Relaxed structures from a DFT study of Co on W's site beside an adatom of H in free-standing monolayer 2H-WS2

They can include metastable forms and reference structures, such as a clean host or a free molecule. Learned potentials proposed many of the starting structures, and made any amorphous part.

A slab (CoHS72W35, charge -2, net moment 2 μB), relaxed in r2SCAN+rVV10:
109
Lattice="19.0199 0 0 -9.5099 16.4717 0 0 0 19" pbc="T T F"
S 15.822 1.847 7.744
S -0.014 1.937 7.727
S -1.601 4.648 7.737
S 6.316 1.811 7.832
S 9.489 1.824 7.798
S 12.66 1.828 7.772
S 1.59 4.61 7.773
S 4.743 4.55 7.815
S 7.909 4.565 7.808
S 11.079 4.576 7.788
S 14.249 4.594 7.766
S 3.174 7.327 7.796
S 6.335 7.313 7.807
S 9.503 7.321 7.807
S 12.672 7.331 7.794
S -3.176 7.353 7.776
S 0.003 7.352 7.777
S -4.752 10.08 7.81
S -1.584 10.084 7.795
S 1.589 10.076 7.79
S 4.761 10.066 7.801
S 7.934 10.066 7.822
S 11.105 10.069 7.832
S -3.178 12.816 7.838
S -0.003 12.814 7.799
S 3.171 12.808 7.791
S 6.346 12.8 7.784
S -1.596 15.548 7.817
S 4.738 15.545 7.758
S 7.928 15.539 7.788
S 1.575 15.551 7.787
S 3.149 1.753 7.868
S -6.341 12.826 7.871
S 9.565 12.805 7.869
S -4.776 15.531 7.871
S -8.095 15.626 8.221
Co 18.558 0.377 9.197
W 15.818 0.001 9.302
W 11.085 2.742 9.346
W -1.621 2.833 9.286
W 1.572 2.804 9.341
W 14.254 2.755 9.318
W -3.177 5.52 9.326
W -0.01 5.521 9.33
W 12.674 5.492 9.342
W -1.584 8.25 9.346
W 4.76 13.728 9.345
W 3.168 16.466 9.337
W 4.735 2.732 9.396
W 7.915 2.736 9.373
W 3.16 5.501 9.361
W 6.327 5.482 9.37
W 9.501 5.485 9.361
W -4.752 8.239 9.356
W 1.586 8.248 9.351
W 4.751 8.238 9.364
W 7.918 8.226 9.371
W 11.094 8.226 9.372
W -6.313 10.967 9.402
W -3.158 10.973 9.379
W 0.008 10.985 9.359
W 3.172 10.981 9.357
W 6.331 10.987 9.37
W 9.516 10.964 9.403
W -4.738 13.706 9.438
W -1.572 13.719 9.381
W 1.588 13.725 9.354
W 7.927 13.655 9.367
W -3.159 16.454 9.403
W 0.003 16.466 9.362
W 11.132 13.631 9.509
W -6.279 16.424 9.495
S -0.041 1.84 10.796
S 8.02 15.6 10.774
S 6.338 1.831 10.95
S 9.515 1.827 10.921
S 12.685 1.832 10.892
S 15.844 1.846 10.861
S -1.601 4.607 10.89
S 1.558 4.607 10.915
S 4.738 4.579 10.935
S 7.919 4.571 10.927
S 11.096 4.569 10.91
S 14.265 4.577 10.889
S -3.166 7.324 10.908
S -0.003 7.333 10.906
S 3.161 7.329 10.922
S 6.329 7.314 10.929
S 9.505 7.308 10.928
S 12.686 7.307 10.918
S -4.729 10.037 10.944
S 7.907 10.048 10.94
S -1.566 10.059 10.926
S 1.591 10.07 10.92
S 4.749 10.068 10.927
S 0.022 12.806 10.93
S 3.178 12.817 10.912
S 6.324 12.819 10.936
S -1.553 15.549 10.944
S 1.6 15.556 10.914
S 4.77 15.568 10.898
S 3.121 1.846 10.956
S 11.105 10.034 10.952
S -6.274 12.724 11.028
S -3.128 12.785 10.962
S 9.474 12.764 10.986
S -4.667 15.529 11.022
H -8.834 16.048 11.008
S -7.679 15.374 11.273

A slab (CoHS72W35, charge -2), relaxed in HSE06:
109
Lattice="18.9535 0 0 -9.4768 16.4142 0 0 0 19" pbc="T T F"
S 3.165 1.827 7.326
S -0.022 1.898 7.322
S 1.581 4.614 7.328
S -7.844 15.446 7.322
S -4.69 15.476 7.328
S 6.329 1.818 7.357
S 9.483 1.819 7.384
S 12.63 1.811 7.414
S 15.755 1.794 7.428
S -1.598 4.588 7.355
S 4.739 4.571 7.356
S 7.899 4.56 7.376
S 11.056 4.555 7.391
S 14.209 4.557 7.398
S -3.161 7.304 7.379
S 0 7.318 7.369
S 3.164 7.319 7.371
S 6.317 7.303 7.384
S 9.473 7.296 7.391
S 12.635 7.294 7.388
S -4.732 10.025 7.379
S -1.569 10.037 7.377
S 1.592 10.048 7.386
S 7.884 10.032 7.414
S 11.052 10.026 7.398
S 4.746 10.051 7.402
S -6.302 12.736 7.355
S 9.431 12.746 7.428
S -3.139 12.755 7.369
S 0.022 12.769 7.386
S 3.191 12.785 7.426
S -1.556 15.494 7.371
S 1.601 15.498 7.402
S 6.351 12.805 7.459
S 4.789 15.512 7.459
S 8.168 15.658 7.825
Co 0.519 0.299 8.716
W 4.734 2.733 8.895
W 7.892 2.731 8.928
W 1.569 2.794 8.862
W 17.292 2.785 8.923
W -3.151 5.49 8.94
W 0.003 5.486 8.913
W 3.155 5.485 8.914
W 6.312 5.469 8.928
W 9.473 5.469 8.942
W 12.631 5.476 8.948
W -4.734 8.21 8.941
W -1.578 8.216 8.933
W 1.581 8.218 8.933
W 4.736 8.211 8.943
W 11.058 8.2 8.948
W -6.298 10.94 8.94
W -3.15 10.939 8.934
W 0.006 10.946 8.942
W 11.058 13.582 8.923
W -4.724 13.673 8.913
W -1.569 13.674 8.933
W -6.272 16.375 8.862
W -3.149 16.403 8.914
W 0.003 16.41 8.944
W 11.046 2.735 8.953
W 14.197 2.743 8.972
W 7.892 8.198 8.953
W 3.161 10.945 8.962
W 6.307 10.943 8.982
W 9.474 10.922 8.972
W 1.582 13.679 8.962
W 4.752 13.686 9.012
W 3.154 16.404 8.982
W 15.75 0.047 9.073
W 7.916 13.615 9.073
S -0.013 1.743 10.317
S -7.974 15.531 10.316
S 3.135 1.81 10.417
S 6.298 1.818 10.467
S 9.458 1.822 10.499
S 12.61 1.832 10.525
S 4.724 4.545 10.467
S -1.566 4.581 10.493
S 1.575 4.559 10.466
S 7.884 4.552 10.488
S 11.048 4.563 10.504
S 14.213 4.586 10.507
S -3.151 7.306 10.499
S 0.003 7.297 10.483
S 3.153 7.29 10.488
S 6.307 7.279 10.498
S 9.476 7.286 10.504
S 12.64 7.297 10.503
S -4.725 10.032 10.499
S -1.575 10.033 10.495
S 1.574 10.027 10.505
S 4.726 10.015 10.521
S 7.892 10.004 10.525
S 11.078 10.015 10.507
S -6.292 12.767 10.493
S -3.155 12.767 10.483
S -0.006 12.764 10.505
S 3.146 12.759 10.532
S -4.741 15.498 10.467
S -1.586 15.499 10.488
S 1.56 15.499 10.521
S 15.776 1.896 10.551
S 6.298 12.722 10.586
S 9.531 12.714 10.551
S 4.691 15.507 10.586
S 7.865 15.483 10.709
H 7.048 15.011 11.678

A slab (CoHS72W35, charge -2), relaxed in HSE06:
109
Lattice="18.9535 0 0 -9.4768 16.4142 0 0 0 19" pbc="T T F"
S 15.787 1.828 7.732
S 0.021 1.891 7.742
S -1.58 4.612 7.734
S 4.692 15.477 7.734
S 7.849 15.45 7.742
S 6.319 1.808 7.825
S 9.468 1.818 7.787
S 12.624 1.819 7.758
S 1.6 4.578 7.766
S 4.743 4.551 7.808
S 7.896 4.555 7.796
S 11.053 4.561 7.778
S 14.213 4.572 7.758
S -3.163 7.32 7.774
S 0.003 7.314 7.774
S 3.163 7.3 7.785
S 6.32 7.294 7.794
S 9.48 7.299 7.796
S 12.636 7.306 7.787
S -1.591 10.048 7.791
S 1.572 10.035 7.781
S 4.736 10.025 7.785
S 7.907 10.03 7.808
S 11.07 10.037 7.825
S -4.744 10.054 7.809
S 6.311 12.739 7.767
S -3.193 12.786 7.841
S -0.02 12.767 7.791
S 3.144 12.755 7.774
S -1.602 15.496 7.809
S 1.556 15.493 7.774
S 3.196 1.779 7.852
S -6.351 12.811 7.883
S 9.534 12.756 7.852
S -4.794 15.508 7.882
S -8.171 15.66 8.273
Co 18.433 0.3 9.135
W 11.06 2.732 9.329
W 14.216 2.735 9.299
W -1.576 2.796 9.272
W 1.662 2.784 9.342
W -3.155 5.486 9.316
W -0.002 5.484 9.32
W 3.153 5.487 9.349
W 9.481 5.469 9.345
W 12.641 5.47 9.329
W -4.735 8.211 9.347
W -1.579 8.217 9.336
W 1.581 8.215 9.338
W 4.735 8.209 9.347
W -0.003 10.944 9.346
W 3.153 10.938 9.338
W 6.301 10.94 9.349
W 7.897 13.583 9.342
W 1.571 13.673 9.336
W 4.727 13.673 9.32
W -0.002 16.409 9.347
W 3.148 16.403 9.316
W 6.267 16.381 9.272
W 4.756 2.74 9.387
W 7.908 2.734 9.359
W 6.323 5.475 9.354
W 7.897 8.201 9.354
W 11.062 8.199 9.359
W -6.303 10.942 9.395
W -3.157 10.942 9.371
W 9.482 10.925 9.387
W -4.748 13.684 9.435
W -1.578 13.677 9.371
W -3.151 16.401 9.395
W 3.209 0.039 9.51
W 11.047 13.616 9.51
S 0.006 1.768 10.743
S 7.948 15.525 10.743
S 15.81 1.815 10.826
S 6.348 1.832 10.935
S 9.497 1.822 10.902
S 12.652 1.819 10.869
S 14.227 4.547 10.869
S -1.579 4.563 10.872
S 1.567 4.585 10.905
S 4.743 4.587 10.917
S 7.907 4.563 10.909
S 11.069 4.552 10.89
S -3.152 7.29 10.891
S -0.001 7.297 10.887
S 3.153 7.306 10.905
S 6.315 7.297 10.908
S 9.479 7.285 10.909
S 12.647 7.278 10.902
S -4.721 10.009 10.929
S -1.569 10.024 10.91
S 1.578 10.031 10.9
S 4.726 10.031 10.905
S 7.875 10.013 10.917
S 11.064 10.001 10.936
S -3.137 12.754 10.945
S 0.011 12.761 10.91
S 3.157 12.767 10.887
S 6.289 12.765 10.905
S -1.552 15.498 10.929
S 1.587 15.498 10.891
S 4.735 15.5 10.872
S 3.181 1.896 10.972
S -6.283 12.704 11.014
S 9.425 12.711 10.972
S -4.667 15.503 11.013
H -8.831 16.042 11.075
S -7.669 15.37 11.268

A slab (CoHS72W35, charge -2, net moment 2 μB), relaxed in HSE06:
109
Lattice="18.9535 0 0 -9.4768 16.4142 0 0 0 19" pbc="T T F"
S 0.009 1.931 7.339
S 3.184 1.836 7.366
S 6.336 1.819 7.395
S 9.492 1.817 7.419
S 12.65 1.81 7.446
S 14.223 4.546 7.433
S -1.586 4.585 7.4
S 1.592 4.632 7.359
S 4.75 4.576 7.391
S 7.909 4.558 7.411
S 11.068 4.55 7.427
S -3.16 7.301 7.418
S -0.003 7.323 7.403
S 3.164 7.323 7.402
S 6.323 7.301 7.416
S 9.482 7.291 7.426
S 12.642 7.288 7.426
S -4.737 10.027 7.419
S -1.579 10.039 7.414
S 1.58 10.046 7.418
S 4.736 10.039 7.429
S 7.888 10.024 7.442
S 11.055 10.022 7.433
S -6.313 12.748 7.395
S -3.154 12.761 7.411
S 0.006 12.769 7.421
S 3.168 12.771 7.448
S -7.889 15.477 7.384
S -4.72 15.488 7.377
S -1.569 15.496 7.41
S 1.59 15.496 7.433
S 15.794 1.777 7.463
S 9.434 12.739 7.458
S 6.319 12.768 7.467
S 4.761 15.49 7.471
S 8.017 15.532 7.712
Co 0.347 0.337 8.788
W 3.191 0.001 8.916
W 4.748 2.741 8.936
W 1.619 2.822 8.9
W 0.01 5.497 8.95
W 3.162 5.496 8.947
W 7.904 2.731 8.964
W 11.061 2.729 8.987
W 14.225 2.731 9.003
W -1.591 2.773 8.957
W -3.149 5.483 8.978
W 6.322 5.471 8.962
W 9.483 5.464 8.977
W 12.644 5.466 8.985
W -4.733 8.208 8.98
W -1.579 8.218 8.971
W 1.579 8.22 8.967
W 4.737 8.208 8.974
W 7.897 8.194 8.985
W 11.063 8.195 8.984
W -6.305 10.944 8.979
W -3.158 10.942 8.973
W -0.003 10.946 8.977
W 3.152 10.938 8.991
W 6.297 10.928 9.007
W 9.475 10.918 9.003
W 11.05 13.606 8.955
W -4.74 13.678 8.956
W -1.579 13.677 8.972
W 1.572 13.674 8.993
W 4.732 13.665 9.029
W -3.159 16.405 8.955
W -0.001 16.409 8.979
W 3.153 16.399 9.008
W 7.877 13.579 9.076
W 6.272 16.406 9.071
S 0.042 1.805 10.402
S -8.029 15.557 10.355
S 3.157 1.833 10.468
S 6.31 1.822 10.506
S 9.47 1.82 10.534
S -1.555 4.577 10.524
S 1.59 4.583 10.506
S 4.735 4.556 10.504
S 7.894 4.552 10.524
S 11.06 4.555 10.539
S 14.228 4.568 10.544
S -3.15 7.303 10.536
S 0.003 7.304 10.521
S 3.155 7.296 10.523
S 6.312 7.281 10.531
S 9.481 7.283 10.538
S 12.645 7.29 10.54
S -4.732 10.033 10.537
S -1.582 10.035 10.534
S 1.568 10.027 10.538
S 11.075 10.013 10.543
S -6.311 12.777 10.532
S -3.166 12.772 10.523
S -0.014 12.764 10.54
S -4.758 15.508 10.509
S -1.593 15.501 10.527
S 12.633 1.824 10.554
S 15.82 1.853 10.563
S 4.719 10.008 10.551
S 7.891 10.002 10.555
S 6.275 12.702 10.607
S 9.515 12.718 10.571
S 3.134 12.75 10.562
S 1.558 15.496 10.551
S 4.687 15.488 10.599
S 7.847 15.438 10.704
H 7.012 14.974 11.661

A slab (CoHS72W35, charge -2, net moment 4 μB), relaxed in HSE06:
109
Lattice="18.9535 0 0 -9.4768 16.4142 0 0 0 19" pbc="T T F"
S 3.152 1.819 7.399
S 6.325 1.819 7.414
S 9.483 1.821 7.436
S -0.022 1.931 7.363
S -1.597 4.586 7.434
S 1.577 4.604 7.4
S 4.738 4.567 7.414
S 7.9 4.561 7.431
S 11.059 4.559 7.447
S -3.162 7.302 7.446
S -0.004 7.315 7.431
S 3.159 7.313 7.427
S 6.319 7.301 7.436
S 9.478 7.297 7.447
S -4.733 10.024 7.446
S -1.575 10.033 7.439
S 1.583 10.04 7.438
S 4.741 10.04 7.445
S -6.304 12.738 7.434
S -3.144 12.753 7.431
S 0.011 12.764 7.438
S -7.815 15.429 7.362
S -4.701 15.477 7.4
S -1.564 15.493 7.426
S 1.589 15.499 7.445
S 12.638 1.82 7.458
S 15.781 1.805 7.477
S 14.213 4.558 7.457
S 12.636 7.295 7.452
S 7.896 10.034 7.458
S 11.054 10.029 7.457
S 3.17 12.772 7.456
S 6.326 12.778 7.474
S 9.454 12.763 7.477
S 4.753 15.503 7.474
S 7.951 15.533 7.61
Co 0.192 0.109 8.81
W 1.577 2.78 8.939
W -6.281 16.389 8.939
W 4.733 2.732 8.958
W 7.894 2.732 8.983
W 11.051 2.734 9.004
W 14.209 2.739 9.022
W 17.346 2.768 8.988
W -3.158 5.487 9.007
W 0.001 5.491 8.982
W 3.155 5.484 8.973
W 6.313 5.47 8.983
W 9.474 5.469 8.998
W 12.633 5.473 9.009
W -4.735 8.209 9.008
W -1.578 8.215 8.999
W 1.58 8.216 8.991
W 4.736 8.209 8.993
W 7.894 8.203 9.004
W 11.057 8.204 9.009
W -6.303 10.935 9.007
W -3.151 10.939 8.999
W 0.003 10.944 8.998
W 3.157 10.942 9.005
W 6.309 10.938 9.017
W 9.477 10.935 9.022
W 11.07 13.638 8.988
W -4.72 13.669 8.982
W -1.571 13.673 8.991
W 1.579 13.676 9.005
W 4.734 13.676 9.031
W -3.149 16.404 8.973
W 0 16.41 8.993
W 3.15 16.408 9.017
W 15.747 0.011 9.07
W 7.884 13.631 9.07
S 0.009 1.809 10.464
S 3.139 1.812 10.488
S 6.303 1.82 10.526
S 9.463 1.821 10.55
S 4.728 4.548 10.526
S 1.581 4.565 10.529
S 7.885 4.552 10.543
S 3.156 7.292 10.544
S -7.905 15.516 10.465
S -4.733 15.501 10.529
S -1.583 15.5 10.544
S 12.621 1.826 10.572
S 15.799 1.86 10.582
S -1.57 4.577 10.553
S 11.048 4.559 10.56
S 14.214 4.572 10.569
S -3.152 7.304 10.565
S 0.005 7.301 10.55
S 6.309 7.284 10.55
S 9.472 7.288 10.56
S 12.637 7.295 10.566
S -4.727 10.031 10.565
S -1.573 10.034 10.559
S 1.577 10.029 10.557
S 4.728 10.018 10.563
S 7.893 10.016 10.572
S 11.067 10.023 10.569
S 6.291 12.728 10.6
S -6.298 12.766 10.553
S -3.151 12.767 10.55
S -0.003 12.765 10.557
S 3.145 12.758 10.572
S 9.511 12.752 10.582
S 1.563 15.499 10.563
S 4.692 15.498 10.6
S 7.834 15.465 10.726
H 6.964 14.963 11.638

A slab (CoHS72W35, charge -2, net moment 2 μB), relaxed in HSE06:
109
Lattice="18.9535 0 0 -9.4768 16.4142 0 0 0 19" pbc="T T F"
S -0.013 1.934 7.739
S 6.298 1.808 7.848
S 9.457 1.818 7.815
S 12.614 1.822 7.79
S 15.766 1.841 7.764
S 4.727 4.542 7.832
S -1.595 4.633 7.755
S 1.586 4.584 7.799
S 7.882 4.551 7.824
S 11.04 4.561 7.806
S 14.199 4.579 7.784
S -3.165 7.326 7.796
S 0.003 7.324 7.798
S 3.16 7.301 7.814
S 6.311 7.289 7.824
S 9.47 7.295 7.823
S 12.628 7.305 7.811
S -4.736 10.043 7.828
S -1.58 10.048 7.814
S 1.58 10.04 7.81
S 4.74 10.029 7.817
S 7.901 10.027 7.836
S 11.065 10.031 7.847
S -0.006 12.77 7.818
S 3.157 12.763 7.808
S 6.32 12.752 7.799
S -1.593 15.495 7.832
S 1.568 15.498 7.805
S 4.719 15.491 7.775
S 7.896 15.485 7.798
S 3.153 1.76 7.876
S -6.319 12.775 7.883
S -3.171 12.774 7.855
S 9.53 12.75 7.878
S -4.767 15.487 7.886
S -8.024 15.535 8.162
Co 18.587 0.348 9.195
W 15.757 0.008 9.315
W 14.201 2.746 9.331
W -1.626 2.827 9.301
W -3.165 5.5 9.341
W -0.011 5.499 9.346
W 4.723 2.729 9.407
W 7.89 2.73 9.384
W 11.046 2.733 9.359
W 1.585 2.775 9.359
W 3.149 5.484 9.376
W 6.307 5.466 9.382
W 9.468 5.466 9.373
W 12.628 5.474 9.356
W -4.737 8.209 9.37
W -1.579 8.221 9.362
W 1.579 8.219 9.367
W 4.733 8.209 9.377
W 7.889 8.197 9.383
W 11.055 8.197 9.384
W -6.293 10.927 9.412
W -3.149 10.937 9.392
W 0.004 10.947 9.373
W 3.158 10.944 9.37
W 6.306 10.946 9.38
W 9.478 10.922 9.411
W 7.902 13.608 9.369
W -4.729 13.664 9.445
W -1.57 13.674 9.393
W 1.58 13.678 9.367
W 4.74 13.681 9.356
W -3.151 16.398 9.412
W 0.001 16.41 9.374
W 3.156 16.408 9.35
W 11.086 13.577 9.509
W -6.268 16.398 9.499
S -0.05 1.825 10.806
S 7.999 15.55 10.776
S 9.482 1.822 10.929
S 12.639 1.825 10.901
S 15.786 1.841 10.868
S -1.595 4.591 10.902
S 1.554 4.582 10.922
S 4.724 4.57 10.944
S 7.892 4.557 10.936
S 11.057 4.554 10.918
S 14.214 4.561 10.898
S -3.156 7.298 10.918
S -0.004 7.306 10.917
S 3.149 7.304 10.933
S 6.307 7.29 10.937
S 9.471 7.283 10.936
S 12.64 7.281 10.927
S -1.564 10.026 10.936
S 1.583 10.036 10.929
S 4.73 10.034 10.935
S 7.876 10.012 10.946
S 0.018 12.764 10.938
S 3.166 12.773 10.92
S 6.305 12.775 10.937
S 1.592 15.503 10.922
S 4.752 15.512 10.906
S 6.32 1.826 10.955
S 3.129 1.853 10.971
S -4.715 10.003 10.952
S 11.064 10 10.958
S -6.258 12.682 11.028
S -3.125 12.746 10.967
S 9.438 12.716 10.986
S -4.664 15.486 11.018
S -1.552 15.497 10.951
H -8.82 15.982 11.096
S -7.647 15.321 11.261

A slab (CoHS72W35, charge +2), relaxed in HSE06:
109
Lattice="18.9535 0 0 -9.4768 16.4142 0 0 0 19" pbc="T T F"
S 0.026 1.848 7.29
S 3.192 1.843 7.283
S 6.341 1.832 7.313
S 9.492 1.827 7.337
S 14.216 4.538 7.346
S -1.581 4.556 7.325
S 1.594 4.592 7.296
S 4.757 4.576 7.312
S 7.912 4.568 7.329
S 11.064 4.557 7.343
S -3.163 7.289 7.33
S 0.001 7.304 7.318
S 3.169 7.308 7.325
S 6.329 7.307 7.337
S 9.478 7.303 7.343
S 12.632 7.293 7.337
S -4.746 10.03 7.33
S -1.578 10.032 7.327
S 1.586 10.037 7.339
S 11.038 10.042 7.347
S -6.321 12.767 7.325
S -3.151 12.763 7.318
S 0.009 12.769 7.339
S -7.864 15.512 7.291
S -4.703 15.499 7.296
S -1.563 15.504 7.325
S 15.805 1.747 7.412
S 12.65 1.816 7.372
S 4.744 10.04 7.36
S 7.898 10.047 7.372
S 3.169 12.772 7.381
S 6.313 12.782 7.426
S 9.416 12.814 7.412
S 1.59 15.502 7.36
S 4.749 15.491 7.426
S 8.007 15.565 7.71
Co 0.307 0.178 8.697
W 3.188 0.004 8.835
W 1.597 2.759 8.835
W 6.327 0.008 8.873
W 9.474 0.005 8.9
W 12.619 0.001 8.946
W -1.548 2.746 8.892
W 4.753 2.744 8.863
W 7.905 2.741 8.887
W 11.058 2.738 8.911
W 14.227 2.733 8.933
W 0.01 5.476 8.871
W 3.171 5.476 8.873
W 6.327 5.475 8.886
W 9.483 5.475 8.898
W 12.641 5.471 8.902
W 15.793 5.463 8.892
W -4.74 8.206 8.891
W -1.579 8.205 8.883
W 1.58 8.205 8.886
W 4.742 8.202 8.9
W 7.9 8.207 8.911
W 11.059 8.212 8.902
W -3.161 10.944 8.883
W -0.003 10.941 8.894
W 3.152 10.934 8.92
W 6.311 10.927 8.946
W 12.627 10.946 8.892
W 9.48 10.953 8.933
W -7.872 13.699 8.892
W -4.729 13.685 8.871
W -1.581 13.68 8.886
W 1.568 13.677 8.92
W 4.72 13.668 8.981
W 7.835 13.627 9.057
W 6.242 16.386 9.057
S 0.02 1.744 10.322
S -7.958 15.56 10.322
S 3.163 1.826 10.403
S 6.318 1.829 10.435
S -1.557 4.569 10.44
S 1.589 4.555 10.424
S 4.743 4.557 10.435
S -3.155 7.294 10.446
S 0 7.291 10.44
S 3.156 7.284 10.446
S -4.737 10.035 10.446
S -1.587 10.027 10.445
S -6.298 12.781 10.441
S -3.163 12.769 10.441
S -4.738 15.513 10.424
S -1.591 15.505 10.446
S 9.468 1.83 10.46
S 12.625 1.842 10.489
S 15.815 1.848 10.512
S 7.9 4.561 10.45
S 11.057 4.567 10.463
S 14.221 4.574 10.47
S 6.319 7.284 10.46
S 9.484 7.292 10.463
S 12.642 7.298 10.458
S 1.563 10.015 10.46
S 4.718 9.998 10.482
S 7.908 10.011 10.489
S 11.072 10.029 10.47
S 3.115 12.741 10.5
S -0.022 12.76 10.46
S 9.508 12.772 10.512
S 1.541 15.501 10.482
S 6.25 12.687 10.559
S 4.636 15.484 10.559
S 7.749 15.417 10.76
H 6.925 14.942 11.717

A slab (CoHS72W35, charge +1, net moment 1 μB), relaxed in HSE06:
109
Lattice="18.9535 0 0 -9.4768 16.4142 0 0 0 19" pbc="T T F"
S 3.184 1.837 7.316
S 6.337 1.826 7.346
S 0.032 1.931 7.283
S 1.602 4.629 7.314
S 4.759 4.575 7.339
S 0.001 7.325 7.345
S -4.731 15.5 7.336
S 15.822 1.745 7.429
S 9.496 1.821 7.37
S 12.661 1.809 7.4
S 11.071 4.548 7.375
S 14.226 4.534 7.376
S -1.58 4.581 7.352
S 7.915 4.559 7.36
S -3.162 7.299 7.362
S 3.172 7.322 7.352
S 6.33 7.301 7.367
S 9.483 7.29 7.375
S 12.64 7.285 7.371
S -4.746 10.032 7.366
S -1.581 10.043 7.361
S 1.585 10.049 7.369
S 4.744 10.041 7.387
S 7.894 10.028 7.4
S 11.046 10.025 7.384
S -6.331 12.764 7.358
S -3.162 12.77 7.359
S 0.006 12.775 7.373
S 3.174 12.775 7.41
S 9.43 12.764 7.438
S -7.925 15.522 7.358
S -1.572 15.505 7.362
S 1.595 15.501 7.392
S 6.327 12.774 7.451
S 4.769 15.487 7.454
S 8.059 15.561 7.754
Co 0.297 0.318 8.734
W 3.16 0.002 8.874
W 6.313 0.004 8.908
W 9.475 0.002 8.933
W 4.749 2.746 8.89
W 7.906 2.734 8.917
W 11.067 2.73 8.94
W -1.533 2.759 8.906
W 1.598 2.802 8.853
W -3.156 5.474 8.921
W 0.015 5.5 8.896
W 3.176 5.491 8.898
W 6.328 5.469 8.915
W 9.487 5.464 8.928
W 12.649 5.462 8.932
W -4.737 8.207 8.925
W -1.578 8.216 8.915
W 1.582 8.217 8.915
W 4.743 8.205 8.928
W 7.902 8.194 8.94
W 11.064 8.195 8.934
W -3.164 10.948 8.919
W -0.004 10.949 8.926
W 3.156 10.938 8.948
W 12.632 10.943 8.929
W 11.051 13.647 8.931
W -4.748 13.689 8.91
W -1.585 13.683 8.922
W 14.242 2.727 8.957
W 6.31 10.918 8.973
W 9.477 10.92 8.966
W 1.573 13.678 8.95
W 4.731 13.663 9.006
W 3.156 16.411 8.973
W 7.865 13.591 9.086
W 6.285 16.377 9.067
S -8.031 15.568 10.334
S 0.046 1.815 10.357
S 3.151 1.834 10.426
S 6.311 1.828 10.464
S 9.473 1.825 10.489
S 12.641 1.835 10.514
S 15.842 1.841 10.525
S -1.551 4.581 10.461
S 1.595 4.585 10.451
S 4.742 4.557 10.461
S 7.901 4.553 10.479
S 11.065 4.557 10.492
S 14.233 4.564 10.496
S -3.151 7.3 10.479
S 0.003 7.305 10.47
S 3.158 7.294 10.474
S 6.318 7.277 10.487
S 9.487 7.279 10.493
S 12.648 7.287 10.489
S -4.736 10.033 10.483
S -1.586 10.035 10.479
S 1.566 10.024 10.489
S 4.72 9.999 10.51
S 7.899 9.992 10.521
S 11.077 10.009 10.502
S 3.124 12.745 10.527
S -6.308 12.778 10.485
S -3.171 12.776 10.474
S -0.02 12.766 10.492
S -4.765 15.518 10.46
S -1.597 15.507 10.479
S 1.552 15.501 10.51
S 6.26 12.68 10.588
S 9.521 12.72 10.551
S 4.668 15.485 10.575
S 7.797 15.403 10.762
H 6.961 14.944 11.717

A slab (CoHS72W35, charge +1, net moment 1 μB), relaxed in HSE06:
109
Lattice="18.9535 0 0 -9.4768 16.4142 0 0 0 19" pbc="T T F"
S 3.18 1.836 7.315
S 6.338 1.831 7.339
S 1.578 4.563 7.336
S 4.746 4.572 7.346
S -3.135 12.751 7.344
S -7.791 15.473 7.282
S -4.67 15.485 7.313
S -0.001 1.785 7.359
S 9.484 1.829 7.367
S 12.627 1.82 7.4
S 15.765 1.782 7.439
S -1.592 4.546 7.357
S 7.902 4.573 7.36
S 11.052 4.565 7.375
S 14.201 4.551 7.383
S -3.165 7.285 7.365
S -0.001 7.288 7.359
S 3.162 7.298 7.361
S 6.321 7.311 7.369
S 9.471 7.311 7.374
S 12.625 7.301 7.37
S -4.74 10.024 7.361
S -1.573 10.021 7.36
S 1.587 10.03 7.372
S 4.743 10.043 7.391
S 7.895 10.058 7.4
S 11.037 10.051 7.376
S -6.303 12.753 7.351
S 0.016 12.761 7.369
S 3.171 12.774 7.409
S 9.419 12.828 7.43
S -1.553 15.498 7.351
S 1.588 15.5 7.387
S 6.317 12.799 7.454
S 4.747 15.505 7.451
S 8.028 15.612 7.754
Co 0.422 0.093 8.732
W 6.341 0.003 8.898
W 9.474 0.003 8.928
W 1.578 2.732 8.874
W 4.749 2.737 8.89
W 7.897 2.743 8.915
W 11.043 2.745 8.941
W 17.34 2.744 8.931
W 0.001 5.455 8.91
W 3.157 5.462 8.907
W 6.318 5.478 8.917
W 9.472 5.482 8.928
W 12.626 5.482 8.934
W 15.79 5.466 8.929
W -1.581 8.197 8.919
W 1.578 8.198 8.921
W 4.736 8.202 8.932
W 7.895 8.217 8.94
W 11.051 8.222 8.932
W 14.213 8.206 8.924
W -6.317 10.942 8.921
W -3.154 10.937 8.914
W 0 10.934 8.925
W 3.152 10.935 8.949
W -7.856 13.704 8.906
W -4.709 13.675 8.895
W -1.573 13.673 8.914
W 1.571 13.676 8.948
W -6.254 16.394 8.853
W 12.607 0.003 8.973
W 14.191 2.745 8.967
W 6.31 10.94 8.972
W 9.479 10.968 8.957
W 4.719 13.678 9.006
W 15.699 0.014 9.087
W 7.846 13.668 9.068
S -0.015 1.671 10.334
S 3.161 1.809 10.426
S -7.884 15.543 10.357
S 6.314 1.825 10.461
S 9.458 1.83 10.487
S 12.6 1.842 10.521
S 1.576 4.525 10.459
S 4.735 4.549 10.463
S -1.568 4.559 10.485
S 7.89 4.563 10.479
S 11.044 4.574 10.493
S 14.203 4.587 10.502
S -3.159 7.293 10.482
S -0.001 7.278 10.473
S 3.151 7.275 10.478
S 6.314 7.289 10.489
S 9.476 7.302 10.491
S 12.632 7.308 10.489
S -4.733 10.033 10.478
S -1.582 10.02 10.478
S 1.566 10.011 10.491
S 4.721 10.006 10.509
S 7.907 10.028 10.514
S 11.066 10.042 10.496
S 3.12 12.745 10.526
S -6.288 12.778 10.461
S -3.151 12.762 10.469
S -0.016 12.755 10.489
S 9.513 12.797 10.525
S -4.711 15.501 10.451
S -1.584 15.5 10.474
S 1.539 15.499 10.51
S 15.772 1.884 10.552
S 6.265 12.713 10.574
S 4.631 15.494 10.589
S 7.757 15.463 10.764
H 6.941 14.968 11.718
